Relaxed structures: Fm-3m AgCl(100) on F-43m ZnSe(110)

3 cells of AgCl(100) on 2 of ZnSe(110), with [011] along [1-10]; the film is strained by +2.6% and −3.3% in the plane and +0.5% along its normal. The learned potential PET-MAD placed the film on the substrate, for up to three pairs of terminations. DFT then relaxed up to 6 Å on each side of the interface, with the rest of the substrate held and the rest of the film rigid, and the same atoms of each slab alone.

The interface (24 Ag, 24 Cl, 20 Se and 20 Zn atoms), relaxed in r2SCAN+rVV10:
88
Lattice="3.9914 0 0 0 11.2894 0 0 0 53.76" pbc="T T F"
Se 3.988 4.357 6.792
Se 3.988 10.001 6.792
Zn 1.991 3.236 7.424
Zn 1.991 8.88 7.424
Zn 0.001 5.633 8.861
Zn 0.001 11.277 8.861
Se 1.995 1.408 8.962
Se 1.995 7.052 8.962
Se 0.001 4.252 10.917
Se 0.001 9.897 10.917
Zn 1.997 2.833 10.96
Zn 1.997 8.478 10.96
Zn 0 0 12.93
Se 1.996 1.411 12.93
Zn 0 5.645 12.93
Se 1.996 7.056 12.93
Zn 1.996 2.822 14.926
Se 0 4.234 14.926
Zn 1.996 8.467 14.926
Se 0 9.878 14.926
Zn 0 0 16.922
Se 1.996 1.411 16.922
Zn 0 5.645 16.922
Se 1.996 7.056 16.922
Zn 1.996 2.822 18.917
Se 0 4.234 18.917
Zn 1.996 8.467 18.917
Se 0 9.878 18.917
Zn 0.001 0.024 20.884
Se 1.997 1.421 20.901
Zn 0.002 5.625 20.934
Se 1.998 7.041 20.91
Zn 1.999 2.789 22.919
Se 0.003 4.201 22.945
Zn 1.998 8.499 22.87
Se 0.003 9.891 22.859
Zn 0.003 0.072 24.774
Zn 0.004 5.786 24.781
Se 1.998 1.432 24.938
Se 2 7.118 24.853
Cl 0.005 9.826 26.697
Ag 1.995 3.304 26.809
Cl 0.006 5.072 27.086
Ag 1.997 7.821 27.305
Ag 1.996 0.032 27.709
Cl 3.984 1.789 28.072
Cl 2.041 7.568 29.807
Ag 3.986 5.629 29.913
Ag 3.988 9.388 30.188
Cl 1.972 3.986 30.352
Cl 1.966 11.099 30.4
Ag 3.957 2.032 30.53
Cl 3.982 1.867 33.053
Ag 1.986 3.749 33.053
Cl 3.982 5.63 33.053
Ag 1.986 7.512 33.053
Cl 3.982 9.394 33.053
Ag 1.986 11.275 33.053
Ag 3.982 1.867 35.818
Cl 1.986 3.749 35.818
Ag 3.982 5.63 35.818
Cl 1.986 7.512 35.818
Ag 3.982 9.394 35.818
Cl 1.986 11.275 35.818
Cl 3.982 1.867 38.582
Ag 1.986 3.749 38.582
Cl 3.982 5.63 38.582
Ag 1.986 7.512 38.582
Cl 3.982 9.394 38.582
Ag 1.986 11.275 38.582
Ag 3.982 1.867 41.346
Cl 1.986 3.749 41.346
Ag 3.982 5.63 41.346
Cl 1.986 7.512 41.346
Ag 3.982 9.394 41.346
Cl 1.986 11.275 41.346
Cl 0.011 1.883 44.073
Cl 0.011 5.647 44.073
Cl 0.011 9.41 44.073
Ag 2.006 3.761 44.204
Ag 2.006 7.524 44.204
Ag 2.006 11.287 44.204
Ag 3.987 1.879 46.777
Ag 3.987 5.642 46.777
Ag 3.987 9.405 46.777
Cl 1.992 0.003 46.99
Cl 1.992 3.766 46.99
Cl 1.992 7.529 46.99

The strained slab of Fm-3m AgCl(100) alone (24 Ag and 24 Cl atoms), relaxed in r2SCAN+rVV10:
48
Lattice="3.9914 0 0 0 11.2894 0 0 0 33.6" pbc="T T F"
Cl 0.838 1.867 7.005
Cl 0.839 5.554 7.002
Cl 0.233 9.36 7.145
Ag 2.628 0.04 7.325
Ag 2.668 7.353 7.347
Ag 2.887 3.708 7.459
Ag 3.972 1.817 9.737
Ag 3.97 5.594 9.748
Ag 0.012 9.354 9.912
Cl 1.98 3.707 9.986
Cl 1.991 7.444 9.981
Cl 2 11.261 9.981
Cl 0 1.812 12.693
Ag 1.996 3.693 12.693
Cl 0 5.575 12.693
Ag 1.996 7.457 12.693
Cl 0 9.338 12.693
Ag 1.996 11.22 12.693
Ag 0 1.812 15.457
Cl 1.996 3.693 15.457
Ag 0 5.575 15.457
Cl 1.996 7.457 15.457
Ag 0 9.338 15.457
Cl 1.996 11.22 15.457
Cl 0 1.812 18.221
Ag 1.996 3.693 18.221
Cl 0 5.575 18.221
Ag 1.996 7.457 18.221
Cl 0 9.338 18.221
Ag 1.996 11.22 18.221
Ag 0 1.812 20.986
Cl 1.996 3.693 20.986
Ag 0 5.575 20.986
Cl 1.996 7.457 20.986
Ag 0 9.338 20.986
Cl 1.996 11.22 20.986
Cl 0.02 1.828 23.713
Cl 0.02 5.591 23.713
Cl 0.02 9.354 23.713
Ag 2.016 3.705 23.843
Ag 2.016 7.468 23.843
Ag 2.016 11.232 23.843
Ag 0.005 1.823 26.416
Ag 0.005 5.587 26.416
Ag 0.005 9.35 26.416
Cl 2.001 3.71 26.629
Cl 2.001 7.473 26.629
Cl 2.001 11.237 26.629
